Relaxed structures from a DFT study of these cases:
- solid Ru(C10H14)(C10H8) (C10H14 has SMILES CC1=CCC2C=CCC1C2, C10H8 has SMILES c1ccc2ccccc2c1); molecular crystal, 4 formula units per primitive cell
- gaseous Ru(C10H14)(C10H8) (C10H14 has SMILES CC1=CCC2C=CCC1C2, C10H8 has SMILES c1ccc2ccccc2c1); 4 formula units per primitive cell

They can include metastable forms, forms that only their symmetry keeps from distorting, and reference structures, such as a clean host or a free molecule. Many lattices were held, and may come from another functional.

The crystal (Ru(C10H14)(C10H8)), relaxed in rev-vdW-DF2 with the lattice free:
{"group": "P2_1/c", "cell": {"a": 10.25, "b": 10.343, "c": 14.37, "beta": 108.72}, "sites": [["C", "4e", 0.0187, 0.1468, 0.1392], ["C", "4e", 0.0211, 0.2016, 0.5071], ["C", "4e", 0.0364, 0.6873, 0.4621], ["C", "4e", 0.0498, 0.5431, 0.3284], ["C", "4e", 0.1302, 0.1365, 0.5721], ["C", "4e", 0.1306, 0.2168, 0.204], ["C", "4e", 0.1537, 0.6188, 0.5264], ["C", "4e", 0.1543, 0.0317, 0.8961], ["C", "4e", 0.186, 0.1783, 0.6708], ["C", "4e", 0.205, 0.505, 0.4959], ["C", "4e", 0.2326, 0.7123, 0.777], ["C", "4e", 0.2765, 0.5399, 0.9026], ["C", "4e", 0.3043, 0.6676, 0.2813], ["C", "4e", 0.3073, 0.5834, 0.8099], ["C", "4e", 0.3195, 0.6513, 0.9745], ["C", "4e", 0.4244, 0.7418, 0.9716], ["C", "4e", 0.4599, 0.662, 0.3226], ["C", "4e", 0.4639, 0.6003, 0.8386], ["C", "4e", 0.4936, 0.1906, 0.9345], ["C", "4e", 0.4975, 0.2268, 0.6034], ["H", "4e", 0.0149, 0.5168, 0.2504], ["H", "4e", 0.0228, 0.6692, 0.0691], ["H", "4e", 0.1285, 0.7036, 0.7238], ["H", "4e", 0.1652, 0.5202, 0.8866], ["H", "4e", 0.1716, 0.1856, 0.2807], ["H", "4e", 0.1737, 0.0518, 0.5475], ["H", "4e", 0.1981, 0.1151, 0.8702], ["H", "4e", 0.1984, 0.653, 0.6019], ["H", "4e", 0.2539, 0.592, 0.2282], ["H", "4e", 0.2714, 0.5107, 0.7508], ["H", "4e", 0.2729, 0.126, 0.7211], ["H", "4e", 0.2867, 0.0508, 0.0483], ["H", "4e", 0.3027, 0.6382, 0.0459], ["H", "4e", 0.3324, 0.0509, 0.4326], ["H", "4e", 0.3854, 0.2297, 0.5641], ["H", "4e", 0.4024, 0.2496, 0.8941], ["H", "4e", 0.4449, 0.676, 0.6149], ["H", "4e", 0.4551, 0.0956, 0.9491], ["H", "4e", 0.4844, 0.0163, 0.6173], ["H", "4e", 0.4903, 0.1713, 0.2353], ["H", "4e", 0.4919, 0.5677, 0.3586], ["H", "4e", 0.4974, 0.6045, 0.7729], ["Ru", "4e", 0.2203, 0.6783, 0.4005]]}

A free molecule (20 C, 22 H and 1 Ru atoms), relaxed in rev-vdW-DF2:
43
pbc="F F F"
H -1.21 3.141 -3.716
H -3.297 3.126 -2.352
H 0.984 2.682 -2.655
H -3.2 2.636 0.079
H 3.449 -1.953 -0.144
H 3.098 -1.07 1.358
H 3.215 -0.187 -0.188
H -0.836 -3.97 0.571
H 0.13 -3.839 -0.917
H -0.216 -3.031 2.618
H 1.006 -1.745 2.749
H -0.201 -2.201 -2.553
H -1.091 -0.695 -2.224
H -2.157 -2.582 -0.953
H 1.663 -3.315 0.908
H -1.313 -0.652 2.601
H -2.441 -0.609 0.423
H 2.478 1.756 1.86
H 0.362 1.658 3.221
H 2.318 2.053 -0.63
H -1.862 1.923 2.092
H 1.418 -0.274 -1.839
C -1.153 2.939 -2.644
C -2.337 2.931 -1.871
C 0.07 2.686 -2.057
C -2.286 2.66 -0.519
C 2.86 -1.117 0.282
C -0.282 -3.263 -0.071
C 0.232 -2.167 2.084
C -0.46 -1.472 -1.757
C -1.2 -2.157 -0.604
C 0.834 -2.602 0.747
C -0.795 -1.111 1.748
C -1.461 -1.101 0.48
C 1.507 1.913 1.386
C 0.318 1.873 2.151
C 1.414 2.09 -0.018
C -0.942 2.022 1.509
C 0.774 -0.836 -1.148
C 0.166 2.429 -0.662
C -1.045 2.404 0.122
C 1.383 -1.343 0.046
Ru 0.104 0.375 0.489

A free molecule (20 C, 22 H and 1 Ru atoms), relaxed in rev-vdW-DF2:
43
pbc="F F F"
H -3.334 2.061 -2.976
H -1.331 3.542 -3.081
H -3.079 -0.362 -2.513
H 0.936 2.611 -2.689
H 1.585 2.765 1.543
H 0.293 2.688 0.323
H 1.934 2.123 -0.083
H -0.944 -0.518 3.917
H 0.783 -0.105 4.03
H -2.428 0.478 2.399
H -1.867 1.325 0.94
H 2.481 -1.272 2.935
H 2.162 -2.364 1.566
H 0.258 -2.521 3.19
H -0.256 1.745 2.821
H -2.356 -1.129 0.332
H -0.704 -2.82 0.99
H 0.679 -3.323 -1.749
H 2.689 -1.808 -1.738
H -1.612 -2.318 -1.948
H 2.39 0.663 -2.016
H 2.746 -0.043 0.64
C -2.34 1.636 -2.821
C -1.205 2.476 -2.879
C -2.202 0.288 -2.563
C 0.057 1.961 -2.665
C 1.176 2.155 0.714
C -0.026 -0.362 3.324
C -1.615 0.513 1.645
C 1.801 -1.454 2.077
C 0.356 -1.628 2.548
C -0.258 0.765 2.31
C -1.476 -0.795 0.897
C -0.523 -1.783 1.301
C 0.563 -2.249 -1.907
C 1.692 -1.398 -1.915
C -0.729 -1.679 -2.034
C 1.519 0.005 -2.064
C 1.783 -0.291 1.109
C -0.916 -0.285 -2.364
C 0.239 0.578 -2.399
C 0.82 0.769 1.207
Ru 0.257 -0.638 -0.356
